Relaxed structures: I4/mmm Bi2O2Te(101) on P-3m1 La2O3(01-11)

1 cell of Bi2O2Te(101) on 1 of La2O3(01-11), with [010] along [2-1-10]; the film is strained by +4.7% and −1.4% in the plane and −0.5% along its normal. The learned potential PET-MAD placed the film on the substrate, for up to three pairs of terminations. DFT then relaxed up to 6 Å on each side of the interface, with the rest of the substrate held and the rest of the film rigid, and the same atoms of each slab alone.

The strained slab of I4/mmm Bi2O2Te(101) alone (12 Bi, 12 O and 6 Te atoms), relaxed in r2SCAN+rVV10:
30
Lattice="3.9241 0 0 1.9621 6.9629 0 0 0 34.56" pbc="T T F"
Bi 1.955 4.721 6.782
O 3.92 5.905 7.055
Te 3.919 2.516 7.758
O 1.956 5.488 8.828
Bi 3.918 6.617 9.103
Bi 1.96 3.604 10.343
O 3.917 4.917 10.672
Te 3.915 1.23 11.629
O 1.957 4.281 12.559
Bi 3.923 5.454 12.967
Bi 1.961 2.479 14.028
O 3.919 3.68 14.439
Te 1.953 6.855 15.386
O 1.957 3.035 16.338
Bi 3.923 4.208 16.745
Bi 1.961 1.233 17.806
O 3.919 2.434 18.217
Te 1.953 5.609 19.165
O 1.957 1.789 20.116
Bi 3.923 2.962 20.523
Bi 3.923 6.95 21.584
O 3.919 1.188 21.996
Te 1.953 4.364 22.943
O 1.958 0.594 23.873
Bi 3.93 1.871 24.212
Bi 3.92 5.84 25.444
O 3.921 0.04 25.704
Te 1.964 3.023 26.778
O 3.921 6.583 27.493
Bi 3.912 0.802 27.762
